Relaxed structures: Mn2RuGaN

In Mn2RuGaN, every Ru atom was replaced by Al or Ni. Each began in the structure of Mn2RuGaN, and the atoms and the lattice relaxed within its symmetry.

Mn2RuGaN (P4/mmm), spin-polarized, relaxed in PBEsol (VASP):
{"group": "P4/mmm", "cell": {"a": 3.723, "c": 4.024}, "sites": [["Ga", "1c", 0.5, 0.5, 0], ["Mn", "2e", 0, 0.5, 0.5], ["N", "1b", 0, 0, 0.5], ["Ru", "1a", 0, 0, 0]]}

Mn2AlGaN (P4/mmm), held on the lattice of Mn2RuGaN, spin-polarized, relaxed in PBEsol (VASP):
{"group": "P4/mmm", "cell": {"a": 3.724, "c": 4.024}, "sites": [["Al", "1a", 0, 0, 0], ["Ga", "1c", 0.5, 0.5, 0], ["Mn", "2e", 0, 0.5, 0.5], ["N", "1b", 0, 0, 0.5]]}
